Relaxed structures: LaOs on amorphous SiO2

The learned potential PET-MAD made the oxide and the electrode by melting and quenching. DFT then relaxed the atoms toward forces of 0.1 eV/Å.

A periodic stack of oxide and electrode (La24O68Os24Si34), relaxed in r2SCAN:
150
Lattice="10.5 0 0 0 10.5 0 0 0 26.3179" pbc="T T T"
Si 1.881 7.491 0.094
O 3.744 2.048 0.249
O 1.437 5.93 0.217
O 6.092 7.943 0.156
O 8.488 9.211 0.304
O 8.088 3.428 0.397
Si 4.664 8.694 0.42
Si 2.459 2.735 0.898
Si 7.471 8.165 0.981
O 6.258 1.613 1.075
O 8.261 6.753 1.258
O 1.494 8.361 1.404
Si 7.628 2.343 1.544
O 1.64 1.621 1.731
O 8.775 1.223 1.878
O 2.928 3.896 1.928
O 4.423 8.761 2.03
O 7.018 8.652 2.462
Si 8.484 6.254 2.764
O 10.236 9.55 2.833
Si 1.265 8.926 2.914
O 7.282 3.053 2.99
O 9.45 4.926 3.053
Si 9.446 0.443 3.155
Si 5.559 8.938 3.154
Si 1.609 1.317 3.317
O 2.116 10.255 3.445
Si 3.275 3.787 3.502
O 7.093 6.02 3.597
O 4.784 3.259 3.667
O 5.713 10.472 3.663
O 0.077 1.402 3.839
O 9.413 7.146 3.82
O 1.726 7.698 3.894
O 2.399 2.514 4.106
O 3.107 5.268 4.127
Si 6.262 3.11 4.241
O 8.325 0.201 4.281
O 5.23 8.058 4.449
Si 9.861 5.685 4.485
Si 6.816 0.259 4.819
Si 2.172 6.422 4.843
O 0.803 5.525 5.095
O 6.45 1.802 5.228
Si 7.194 5.708 5.211
O 6.41 4.289 5.367
O 8.745 5.363 5.62
O 6.675 9.669 6.013
Si 5.629 8.249 6.083
O 6.66 6.87 6.19
O 2.668 6.86 6.278
La 2.984 8.949 7.635
La 1.115 1.725 7.712
La 5.223 2.555 7.671
La 1.907 5.476 8.409
La 7.683 10.13 8.846
La 5.58 6.387 9.002
Os 3.086 0.92 9.394
Os 3.591 3.476 9.55
La 9.526 7.126 9.81
La 8.655 3.713 9.857
Os 0.987 9.146 10.006
Os 4.852 9.524 10.036
Os 10.331 0.832 10.157
Os 5.512 1.625 10.222
Os 1.324 2.816 10.412
Os 3.098 7.877 10.414
Os 5.638 4.335 10.911
Os 6.753 8.153 10.945
Os 7.941 1.39 10.984
Os 0.745 5.005 11.154
Os 3.309 5.603 11.158
Os 7.332 5.935 11.734
La 2.204 0.026 12.098
La 8.954 9.754 12.487
La 5.575 10.413 12.725
Os 9.433 5.287 12.775
La 3.677 2.896 12.858
La 0.144 2.6 13.209
La 1.145 7.616 13.281
La 7.299 3.027 13.38
Os 2.254 5.136 13.487
La 4.888 6.669 13.516
La 8.087 7.125 14.905
Os 2.595 0.822 14.974
Os 0.183 0.259 15.094
Os 0.129 5.525 15.172
Os 3.812 9.163 15.213
Os 8.214 0.553 15.261
Os 6.237 9.45 15.502
Os 2.738 6.999 15.731
La 2.67 3.931 16.041
Os 10.464 8.435 15.972
La 9.437 3.24 16.337
La 5.446 1.29 16.493
La 4.878 7.128 17.494
La 2.142 9.878 17.526
La 8.663 9.711 17.64
La 0.59 6.439 17.758
O 2.578 0.247 19.614
Si 4.186 8.804 20.228
O 7.402 0.632 20.281
O 4.412 4.803 20.355
O 9.544 9.537 20.441
O 2.671 2.723 20.49
O 5.285 2.379 20.636
O 5.149 7.359 20.596
O 5.142 10.18 20.623
Si 2.385 1.159 20.875
Si 4.046 3.367 21.043
Si 5.97 0.988 21.056
Si 8.158 10.048 21.227
O 0.858 0.948 21.422
Si 4.851 6 21.397
O 3.301 8.812 21.677
Si 10.428 10.195 21.718
O 7.176 8.901 21.796
O 3.361 0.855 22.181
O 6.089 5.338 22.302
O 9.048 0.257 22.41
O 3.577 6.14 22.427
O 6.574 1.225 22.583
O 3.788 3.582 22.64
O 0.55 9.015 22.622
Si 3.606 9.88 22.851
Si 6.485 8.733 23.284
O 5.135 9.655 23.427
Si 3.441 4.921 23.5
O 5.953 7.311 23.754
Si 6.084 5.718 23.914
O 7.966 3.076 24.032
Si 7.04 1.742 24.053
O 2.509 9.836 24.082
O 1.965 4.93 24.158
O 7.804 8.942 24.196
Si 1.001 9.236 24.173
O 4.693 5.119 24.549
O 5.647 1.923 24.863
O 7.346 5.344 24.869
O 10.275 10.078 24.86
O 7.926 0.8 25.043
O 1.078 7.906 25.067
Si 8.366 4.112 25.235
O 9.918 4.639 25.173
Si 8.683 9.891 25.154
Si 1.025 4.744 25.481
O 1.466 3.331 26.115
O 3.463 7.799 26.134
O 4.829 10.214 26.206
Si 5.131 1.31 26.265

A periodic stack of oxide and electrode (La24O68Os24Si34), relaxed in r2SCAN:
150
Lattice="10.5 0 0 0 10.5 0 0 0 27.3549" pbc="T T T"
O 1.721 5.451 0.1
O 3.889 10.224 0.239
O 2.878 3.162 0.725
O 10.376 7.136 0.996
O 5.568 8.354 0.963
Si 6.903 7.477 1.086
O 8.148 8.473 1.322
Si 0.843 5.907 1.393
Si 4.517 9.445 1.494
O 10.418 4.616 1.732
O 1.924 0.912 1.936
O 10.39 9.606 1.877
Si 9.607 8.198 1.95
O 10.042 1.856 2.141
Si 2.621 2.386 2.149
O 3.297 8.61 2.156
O 6.753 6.438 2.305
O 5.291 -0.001 2.447
Si 0.423 0.512 2.446
O 1.755 6.477 2.631
Si 10.457 3.331 2.721
O 4.006 2.22 2.937
O 1.558 3.21 3.08
O 4.269 6.287 3.097
Si 3.042 7.343 3.134
O 9.415 7.523 3.419
Si 4.864 1.024 3.641
Si 5.785 6.575 3.601
O 9.422 3.634 3.885
O 0.422 0.242 4.056
O 6.078 1.73 4.432
O 5.831 7.992 4.441
O 3.895 0.137 4.584
O 2.928 8.019 4.614
O 6.334 5.718 4.856
Si 9.38 7.271 5.027
Si 9.153 4.087 5.41
O 9.61 5.688 5.422
O 10.46 8.414 5.548
Si 3.392 9.369 5.456
Si 0.453 10.001 5.467
Si 6.778 2.241 5.835
O 7.594 3.708 5.768
Si 6.442 7.133 5.848
O 8.031 7.679 5.81
O 8.024 1.248 6.132
O 1.954 9.877 6.069
O 10.062 3.092 6.348
O 10.244 0.327 6.648
O 4.307 9.134 6.735
O 5.695 2.29 7.027
Si 9.309 1.666 7.136
La 4.129 7.128 8.141
La 0.583 8.726 8.291
La 1.561 3.627 8.363
La 4.503 0.458 8.529
La 6.24 4.038 8.73
La 7.741 7.797 9.073
Os 1.735 6.19 9.64
Os 9.893 5.694 9.755
Os 2.666 8.926 10.05
La 8.856 2.476 10.159
Os 1.346 0.454 10.418
Os 3.975 4.558 10.421
Os 6.807 0.131 10.725
Os 3.014 2.239 10.743
Os 5.456 8.64 10.697
Os 9.311 10.351 10.736
Os 5.991 6.199 10.94
Os 5.49 2.177 11.077
Os 3.506 6.899 11.378
Os 8.328 5.477 11.536
La 0.398 8.016 11.776
La 1.104 4.566 12.028
Os 6.387 4.072 12.295
La 3.984 10.104 12.502
La 0.514 1.107 12.933
La 8.032 8.56 12.91
La 7.459 1.518 13.69
Os 2.595 6.822 13.652
La 3.74 3.467 13.834
La 5.33 6.925 13.877
La 9.062 5.075 14.576
Os 6.267 4.35 14.799
Os 0.53 7.843 14.83
Os 0.835 3.093 15.016
Os 1.524 5.397 15.535
Os 9.376 9.452 15.554
La 1.873 0.034 15.688
Os 4.921 9.384 15.661
Os 9.535 1.56 15.984
Os 2.992 7.95 16.059
Os 7.042 10.485 16.253
La 7.372 7.727 16.666
La 6.729 2.855 16.89
La 3.932 5.547 16.985
La 0.988 3.229 17.628
La 0.688 7.442 17.615
La 9.085 0.369 18.235
La 4.646 9.935 18.198
O 0.315 2.377 20.117
O 2.664 1.399 20.943
O 5.094 0.165 21.111
O 6.276 4.947 21.099
Si 1.076 1.34 21.22
O 8.738 3.508 21.328
O 0.543 10.311 21.297
Si 10.348 3.397 21.396
O 0.326 7.551 21.355
O 4.804 2.85 21.634
Si 4.106 1.42 21.654
O 0.456 4.884 21.687
Si 7.721 4.672 21.861
O 8.62 6.013 21.961
Si 10.226 6.26 22.177
Si 0.443 8.963 22.211
Si 5.474 4.147 22.329
O 0.573 2.34 22.431
Si 5.095 10.044 22.666
O 4.375 8.608 22.836
O 4.05 0.751 23.149
O 6.912 3.997 23.148
O 9.553 8.97 23.076
O 1.76 8.87 23.152
O 4.346 4.805 23.255
O 6.493 10.155 23.459
O 10.386 6.65 23.771
Si 3.118 8.36 23.875
O 3.035 6.797 24.271
Si 9.437 7.884 24.32
O 0.165 0.868 24.601
O 8.009 7.176 24.579
Si 4.074 5.604 24.651
O 5.49 6.279 25.072
Si 6.608 10.237 25.1
O 3.434 9.207 25.202
O 8.093 0.276 25.504
O 5.327 0.594 25.621
Si 6.725 7.186 25.58
O 9.876 8.848 25.568
Si 9.701 10.487 25.64
O 6.338 8.753 25.668
O 2.621 1.086 25.805
O 3.441 4.583 25.753
Si 1.065 1.515 25.857
Si 3.83 0.042 26.036
O 1.17 3.128 26.1
Si 2.314 4.07 26.84
O 0.038 0.683 26.901
O 7.125 6.672 27.051

A periodic stack of oxide and electrode (La24O68Os24Si34), relaxed in r2SCAN:
150
Lattice="10.5 0 0 0 10.5 0 0 0 26.939" pbc="T T T"
Si 2.744 5.424 0.14
O 0.563 1.982 0.569
O 1.204 5.491 0.7
Si 1.371 9.501 0.811
Si 0.162 6.733 0.892
O 3.662 4.599 1.21
Si 3.848 2.978 1.276
O 1.058 8.014 1.289
O 6.285 8.717 1.424
Si 1.192 1.621 2.03
O 5.22 2.462 1.972
O 1.469 0.022 2.057
O 2.601 2.398 2.141
O 9.574 6.683 2.093
O 6.993 0.533 2.636
Si 6.744 9.412 2.802
Si 6.122 1.825 3.149
O 0.122 1.989 3.198
O 8.134 8.666 3.317
Si 9.259 7.46 3.489
O 7.016 3.021 3.818
O 5.4 9.307 3.763
O 0.201 7.805 4.231
O 5.23 1.249 4.395
O 8.587 6.319 4.422
O 2.88 0.351 4.529
O 10.248 4.133 4.633
O 4.218 4.164 4.575
Si 4.45 10.32 4.649
Si 10.284 2.509 4.692
O 2.284 6.062 4.984
O 8.808 2.1 5.367
Si 7.493 3.136 5.372
Si 9.399 5.306 5.385
Si 3.809 5.603 5.366
O 4.884 6.735 5.414
Si 1.117 7.131 5.449
O 0.964 1.939 5.644
Si 2.335 1.116 5.884
Si 4.492 3.368 5.985
O 8.134 4.493 6.065
O 4.334 9.605 6.099
O 10.482 6.182 6.237
O 6.098 3.015 6.277
O 1.868 8.227 6.343
O 3.537 2.131 6.385
O 3.942 4.691 6.85
O 2.15 0.105 7.133
La 5.975 8.014 7.07
Si 3.03 9.092 7.283
La 8.139 0.728 8.304
La 6.849 4.656 8.915
La 3.115 5.789 9.217
Os 3.849 8.54 9.334
La 4.246 1.037 9.453
Os 6.47 9.689 9.613
La 0.871 9.842 9.58
La 8.61 7.701 9.689
Os 5.838 6.88 10.015
La 0.329 3.088 10.385
Os 8.82 0.079 11.081
Os 9.266 5.503 11.175
Os 5.162 4.295 11.37
Os 2.415 8.431 11.387
Os 1.143 6.211 11.526
La 7.209 2.381 11.669
Os 2.556 4.186 11.661
Os 2.324 0.432 11.819
Os 7.003 5.879 12.083
La 5.834 9.26 12.23
Os 4.146 2.051 12.38
Os 0.076 1.085 12.465
La 10.069 8.525 13.003
La 3.778 6.407 13.159
La 9.916 4.697 13.705
Os 6.623 7.103 14.2
Os 5.23 0.883 14.31
La 2.349 2.974 14.493
La 7.901 0.673 14.672
La 2.773 9.909 14.658
Os 0.086 1.137 14.934
La 6.22 4.359 15.052
Os 5.833 9.044 15.588
Os 1.651 6.994 15.728
Os 0.222 9.098 15.806
Os 4.089 7.313 16.114
Os 9.679 3.211 16.173
La 8.695 7.138 16.488
Os 0.651 5.057 16.72
Os 9.417 0.586 17.233
La 5.286 1.207 17.446
Os 7.307 9.59 17.497
La 3.42 5.072 17.606
La 1.054 1.889 18.161
La 1.36 8.333 18.192
La 8.304 3.207 18.612
La 5.467 8.135 18.716
Si 8.801 10.327 19.346
O 6.211 2.161 19.556
O 10.216 2.979 20.037
O 10.324 9.725 20.144
O 8.166 0.762 20.662
Si 6.633 1.3 20.84
O 0.346 7.262 20.974
O 5.625 10.494 21.054
O 1.15 4.708 21.421
Si 0.028 3.488 21.495
Si 0.004 8.809 21.459
Si 1.022 6.192 22.027
O 9.062 8.834 22.151
O 6.474 2.162 22.263
O 3.954 8.934 22.312
O 9.267 4.149 22.366
O 2.456 6.815 22.449
O 0.625 2.304 22.456
O 1.271 9.16 22.458
Si 5.253 9.862 22.505
Si 2.603 8.347 22.977
O 6.53 8.979 23.005
O 0.103 6.126 23.376
Si 8.107 9.093 23.398
O 4.908 0.559 23.549
Si 5.732 1.972 23.698
Si 9.67 4.852 23.795
O 8.384 0.048 24.046
Si 0.864 2.437 24.049
O 4.816 3.212 24.213
O 2.432 2.518 24.336
O 8.52 7.979 24.457
O 0.057 3.749 24.594
O 2.759 8.357 24.584
O 8.491 5.402 24.765
O 0.391 1.167 24.904
O 6.717 1.785 24.967
Si 3.546 3.226 25.232
Si 7.731 0.633 25.414
O 2.961 4.685 25.644
Si 8.51 6.833 25.559
O 5.02 8.525 25.972
Si 3.436 8.318 26.05
O 7.141 9.878 26.222
Si 10.353 1.022 26.409
O 8.784 1.342 26.401
O 9.855 6.902 26.448
O 7.214 7.157 26.481
O 3.848 2.468 26.656
O 3.224 6.93 26.836
Si 6.42 8.552 26.764
O 0.129 9.982 26.827
O 2.765 9.503 26.93

A periodic stack of oxide and electrode (La24O68Os24Si34), relaxed in r2SCAN:
150
Lattice="10.5 0 0 0 10.5 0 0 0 26.1736" pbc="T T T"
Si 1.418 2.929 0.175
Si 7.3 4.575 0.442
O 3.403 9.365 0.434
O 6.003 5.535 0.49
O 10.487 3.379 0.818
Si 4.527 5.968 1
O 8.589 5.252 1.142
O 8.374 9.852 1.234
O 7.02 3.196 1.261
O 2.483 2.868 1.372
O 0.618 5.829 1.52
Si 9.999 4.668 1.665
O 4.521 7.387 1.802
Si 3.434 8.595 1.875
O 4.011 4.846 2.029
O 1.974 7.992 2.159
O 4.837 2.337 2.41
O 9.864 7.974 2.398
Si 3.56 3.36 2.473
Si 0.716 7.094 2.527
Si 9.18 9.419 2.554
Si 6.374 2.758 2.669
O 10.312 10.494 2.972
O 3.756 9.634 3.061
O 9.862 4.354 3.264
O 7.297 1.623 3.414
O 6.295 4.014 3.73
O 8.057 9.369 3.745
O 7.332 6.798 3.913
O 3.02 3.444 3.985
O 0.799 6.446 4.017
O 1.26 1.679 4.404
Si 0.28 0.431 4.474
Si 7.087 8.329 4.47
Si 0.014 5.127 4.55
Si 4.176 9.605 4.627
O 5.598 8.798 4.661
Si 7.926 1.538 4.93
O 4.445 0.634 5.096
O 9.369 0.903 5.19
Si 2.018 2.914 5.176
Si 6.552 3.839 5.312
O 0.92 4.131 5.399
Si 7.841 6.312 5.401
O 0.775 9.69 5.354
O 7.979 3.073 5.474
O 9.304 5.677 5.529
O 3.186 8.845 5.621
O 6.906 0.737 5.92
O 6.734 5.29 6.035
O 7.687 7.861 5.993
O 5.456 2.933 6.078
Si 5.364 1.282 6.265
O 2.626 2.519 6.577
Si 1.844 9.04 6.678
La 9.376 9.566 7.367
O 4.998 0.869 7.753
La 5.703 7.954 8.603
La 2.714 1.339 8.659
La 6.348 4.289 8.846
La 9.66 5.662 8.865
Os 8.829 8.87 9.514
La 6.567 0.747 9.701
La 2.899 5.068 9.707
La 1.399 8.343 9.688
Os 7.324 6.605 10.307
Os 0.944 3.307 10.864
Os 4.89 3.62 11.133
Os 5.042 6.196 11.297
Os 4.772 8.649 11.305
La 10.34 0.658 11.426
Os 0.277 5.575 11.421
Os 2.97 2.162 11.506
Os 7.231 9.25 11.476
Os 9.465 7.563 11.734
Os 2.939 10.235 11.76
La 8.148 4.104 12.068
La 2.127 7.473 12.97
La 5.741 0.898 13.111
La 6.743 7.285 13.509
Os 2.271 0.943 13.939
La 1.076 3.614 13.859
La 4.726 4.472 13.993
Os 9.833 6.304 14.022
La 9.15 9.629 14.276
Os 8.381 4.554 14.927
Os 8.47 2.137 15.171
Os 4.042 1.866 15.396
Os 0.298 1.195 15.529
La 3.41 9.355 15.542
Os 0.855 7.188 15.744
Os 6.428 1.019 15.918
Os 5.044 7.048 16.04
Os 6.592 9.072 16.279
Os 0.429 9.46 16.709
Os 3.17 3.663 16.802
Os 2.883 6.202 16.817
La 0.155 4.13 16.959
La 8.425 7.074 16.976
La 6.158 3.904 17.116
La 8.729 0.303 17.872
La 2.406 1.314 18.172
La 5.207 7.854 18.522
Si 3.252 4.84 18.803
O 6.93 5.941 18.788
La 1.366 7.779 18.779
O 4.787 4.777 19.75
O 1.303 2.219 20.077
O 2.086 4.804 20.075
Si 6.332 5.161 20.058
O 7.306 3.815 20.261
O 9.996 4.112 20.5
Si 1.118 3.657 20.718
O 10.373 9.9 21.044
O 8.935 1.765 21.057
Si 8.656 3.395 21.078
O 8.446 7.809 21.308
O 6.366 6.161 21.367
Si 9.748 0.689 21.95
Si 9.506 8.826 21.983
Si 7.294 7.113 22.267
O 1.294 3.666 22.353
O 8.342 3.747 22.618
O 8.754 10.1 22.723
O 6.516 8.367 22.942
O 10.404 7.945 23.004
O 0.182 1.299 23.136
O 7.987 6.249 23.436
O 2.203 5.765 23.529
Si 1.201 4.503 23.71
Si 8.569 4.786 23.823
O 10.161 4.909 24.059
O 3.144 8.062 24.232
O 4.754 10.095 24.191
Si 6.139 9.183 24.284
Si 0.193 8.3 24.573
O 0.986 9.713 24.554
Si 0.397 0.708 24.654
Si 2.505 6.699 24.799
O 7.225 10.09 25.008
O 1.781 3.878 25.093
O 7.733 4.243 25.093
Si 4.051 8.988 25.18
O 1.042 7.177 25.346
O 9.483 0.692 25.431
O 5.478 8.165 25.394
O 9.302 8.523 25.363
O 1.389 1.492 25.626
Si 8.589 9.913 25.812
O 3.459 6.087 25.947

A periodic stack of oxide and electrode (La24O68Os24Si34), relaxed in r2SCAN:
150
Lattice="10.5 0 0 0 10.5 0 0 0 27.2393" pbc="T T T"
Si 0.7 5.596 0.104
O 1.434 1.296 0.154
Si 0.462 2.61 0.332
O 7.358 9.302 0.59
O 4.647 7.626 0.686
O 0.885 4.108 0.755
O 0.945 9.256 0.807
Si 5.518 4.608 1.178
O 0.351 6.706 1.244
O 6.758 5.726 1.313
O 9.87 2.191 1.474
O 4.076 5.266 1.523
Si 1.063 8.03 1.885
Si 4.03 6.857 1.968
O 2.565 7.503 2.235
Si 7.477 9.546 2.173
O 6.15 3.739 2.441
O 8.966 10.142 2.449
O 8.826 4.372 2.465
O 6.278 0.071 2.578
Si 7.324 4.9 2.623
Si 9.552 2.992 2.838
O 7.258 8.242 3.112
O 4.945 6.912 3.307
O 0.349 8.601 3.256
O 0.452 3.287 3.625
Si 10.101 10.015 3.613
O 0.772 0.689 3.741
Si 5.301 0.098 3.851
O 4.339 1.413 3.874
O 8.623 2.135 3.87
O 7.229 5.773 3.958
Si 6.405 7.195 4.03
O 4.298 9.343 4.018
Si 0.933 2.092 4.61
O 9.216 10.299 4.998
O 6.181 0.163 5.238
O 2.371 2.519 5.217
Si 8.905 1.4 5.313
Si 3.705 1.609 5.36
Si 3.423 9.022 5.442
O 6.253 7.504 5.581
O 10.35 1.989 5.842
O 3.194 0.19 5.979
O 7.738 1.805 6.346
O 4.924 2.233 6.274
Si 6.211 1.206 6.509
La 4.215 6.338 6.617
La 0.282 6.248 7.112
La 6.871 8.622 7.744
O 6.08 0.453 7.895
La 2.029 9.305 8.124
Os 2.295 6.322 8.862
La 1.628 3.152 9.169
Os 4.812 7.337 9.248
Os 10.329 7.603 9.447
La 8.099 5.943 9.858
La 5.358 0.3 10.238
Os 0.593 5.314 10.559
Os 2.123 0.378 10.716
Os 8.13 9.017 10.677
Os 10.484 9.736 10.841
La 4.303 5.006 10.884
Os 6.108 7.896 11.265
La 2.734 8.098 11.339
La 9.105 1.914 11.458
Os 3.099 2.279 11.81
Os 1.14 3.69 12.307
Os 5.418 2.409 12.499
La 0.064 6.818 13.131
La 7.435 4.798 13.178
Os 5.436 7.098 13.544
La 7.847 9.644 13.461
La 0.918 0.391 13.614
La 4.362 10.32 13.898
Os 3.098 7.516 14.178
Os 10.313 3.592 14.346
La 3.574 4.335 14.371
Os 8.729 1.794 14.708
Os 6.281 2.466 14.781
Os 7.184 7.386 15.351
Os 9.152 5.532 15.459
Os 1.46 8.701 15.575
Os 9.534 8.289 15.83
Os 6.329 4.791 15.86
Os 9.599 0.201 16.282
Os 4.701 1.323 16.255
La 4.327 7.444 16.644
La 1.346 2.151 16.735
Os 2.89 10.277 16.848
La 0.927 5.991 16.871
La 6.885 10.208 17.118
La 8.461 3.225 17.219
La 5.006 3.637 17.938
La 7.622 6.534 18.059
La 0.765 9.651 18.502
O 7.141 4.352 19.387
Si 0.169 3.709 19.584
O 0.958 5.235 19.946
O 1.057 2.329 20.16
O 9.358 3.612 20.657
Si 7.855 4.245 20.827
O 1.979 10.421 21.203
Si 1.439 5.976 21.332
O 1.968 7.587 21.268
O 8.095 5.764 21.423
Si 1.114 1.36 21.467
O 9.141 8.131 21.538
O 10.118 0.6 21.619
O 6.898 3.412 21.872
O 2.565 4.943 21.915
Si 1.875 9.025 22.113
Si 9.579 9.61 22.18
O 0.138 6.024 22.28
Si 9.143 6.65 22.288
O 1.812 2.367 22.62
O 4.355 3.121 22.744
Si 2.822 3.673 22.919
O 0.446 9.102 22.915
O 8.178 9.937 22.895
Si 5.944 2.872 23.069
O 6.291 1.284 23.331
O 2.923 9.204 23.331
Si 7.561 0.482 23.945
O 8.752 6.58 23.861
O 8.774 1.514 24.298
O 6.272 3.63 24.448
O 2.635 4.427 24.388
O 2.043 7.156 24.558
Si 2.453 8.733 24.825
Si 2.77 5.833 25.214
O 7.271 10.171 25.322
O 4.318 6.239 25.521
Si 8.8 6.344 25.469
O 1.361 9.725 25.522
O 3.719 8.787 25.814
Si 9.08 1.753 25.865
Si 6.868 3.837 25.924
O 7.685 5.234 25.874
O 6.198 7.927 25.857
O 10.288 2.796 26.1
O 10.162 5.736 26.112
O 8.684 7.859 26.076
Si 4.713 7.614 26.312
Si 7.428 8.863 26.288
O 7.747 2.535 26.416
O 9.681 0.347 26.538
O 2.16 5.804 26.705
Si 0.741 10.378 26.884
O 5.616 3.92 26.97

A periodic stack of oxide and electrode (La24O68Os24Si34), relaxed in r2SCAN:
150
Lattice="10.5 0 0 0 10.5 0 0 0 24.6266" pbc="T T T"
Si 6.255 4.901 0.36
Si 3.47 5.859 0.506
O 4.982 9.549 0.509
Si 3.627 10.479 0.55
O 8.663 2.611 0.706
O 2.585 4.493 0.725
O 7.557 9.907 0.738
O 0.278 5.574 0.91
Si 10.456 7.163 0.947
O 4.967 5.58 0.987
O 2.44 9.483 0.976
O 8.838 7.213 1.115
O 7.426 4.852 1.489
O 2.95 6.96 1.544
O 3.516 1.23 1.571
O 0.501 2.94 1.6
Si 1.187 4.421 1.56
Si 9.552 2.294 2.063
Si 8.09 6.177 2.118
Si 2.324 8.331 2.096
O 9.476 0.642 2.166
O 0.719 7.971 2.152
Si 7.974 10.485 2.206
O 7.035 1.249 2.576
O 5.106 3.075 2.657
Si 3.879 2 2.915
O 6.888 6.953 2.859
O 1.423 4.798 3.123
O 9.248 5.807 3.187
O 3.121 8.85 3.419
O 7.782 9.374 3.392
O 9.094 2.876 3.513
Si 6.116 2.125 3.556
O 2.678 2.622 3.771
O 4.809 1.061 3.913
Si 7.079 8.044 4.024
Si 1.748 3.814 4.352
O 5.595 8.296 4.617
Si 9.405 6.126 4.752
Si 3.936 8.504 4.827
O 6.548 2.658 4.973
O 0.517 3.108 5.124
O 8.262 7.361 5.052
Si 9.305 2.957 5.244
O 0.374 6.668 5.241
O 3.2 7.102 5.239
O 9.002 4.734 5.504
O 2.377 4.758 5.526
O 3.842 9.621 5.976
Si 1.937 6.39 6.095
La 5.544 1.016 6.413
La 9.823 8.732 6.969
La 4.532 4.78 7.249
Os 8.762 1.911 7.496
La 0.965 3.609 7.674
La 8.22 4.933 7.948
La 2.75 9.335 8.212
Os 2.02 6.554 8.405
Os 10.435 0.674 8.703
Os 4.597 2.531 8.784
Os 7.096 2.78 9.143
Os 10.277 7.006 9.241
Os 2.103 1.601 9.288
La 7.153 10.352 9.444
Os 4.052 6.713 9.84
Os 5.445 4.751 9.973
Os 4.306 0.408 10.069
Os 9.943 9.29 10.157
La 7.42 7.331 10.413
La 2.418 4.175 10.677
Os 9.828 5.235 10.901
Os 4.374 8.726 11.132
La 9.426 2.073 11.156
Os 7.637 4.459 11.312
La 1.779 0.373 11.883
La 1.428 7.434 11.931
La 5.584 2.077 12.112
Os 6.496 9.415 12.252
Os 8.947 9.582 12.424
La 5.154 5.856 12.849
Os 10.396 4.752 13.247
Os 7.902 4.017 13.683
La 8.216 7.153 14.02
La 4.431 9.679 14.193
Os 0.023 9.179 14.33
La 2.498 3.746 14.428
Os 10.461 2.614 14.566
Os 0.574 6.696 14.651
Os 5.828 3.205 14.792
Os 1.379 0.545 14.903
La 8.178 0.994 14.873
La 2.814 7.036 16.215
Os 2.905 9.896 16.548
La 10.152 4.705 16.574
La 6.219 4.853 16.721
La 4.341 1.575 16.958
La 10.493 9.115 17.16
O 6.483 0.445 18.008
La 5.349 8.785 18.187
O 8.909 1.417 18.815
Si 8.022 7.642 19.112
Si 7.303 1.119 19.214
O 1.217 1.614 19.179
O 6.54 6.559 19.253
O 3.931 2.331 19.523
O 6.557 2.582 19.465
O 0.974 5.411 19.739
Si 10.174 1.723 19.793
Si 2.507 1.836 20.197
O 5.117 4.601 20.202
Si 5.239 2.997 20.315
O 10.027 3.245 20.38
O 5.347 9.261 20.389
O 7.318 0.382 20.66
Si 6.085 5.846 20.652
O 7.814 8.304 20.688
Si 0.799 4.148 20.826
O 10.162 0.631 20.955
Si 1.209 6.438 21.046
O 2.895 0.547 21.062
O 2.035 3.122 21.079
O 2.779 6.747 21.061
Si 6.725 9.423 21.182
O 7.385 5.209 21.4
O 0.401 7.778 21.437
O 5.255 6.791 21.676
O 5.243 2.496 21.851
O 0.785 5.197 22.078
Si 3.792 7.212 22.235
Si 10.298 0.311 22.524
O 3.508 8.789 22.462
Si 2.793 10.233 22.461
O 7.678 2.329 22.798
Si 8.089 5.544 22.832
O 8.876 6.91 22.755
Si 9.991 8.035 22.787
O 6.572 9.383 22.837
O 9.35 9.535 22.836
O 1.23 10.154 22.798
Si 6.124 2.368 23.211
O 10.101 1.709 23.33
O 9.052 4.336 23.36
O 3.464 6.402 23.604
O 3.387 0.584 23.692
Si 8.921 2.759 23.742
O 6.873 5.848 23.844
O 5.919 1.061 24.079
O 0.361 7.798 24.141
O 5.81 3.547 24.253
Si 6.319 10.021 24.306
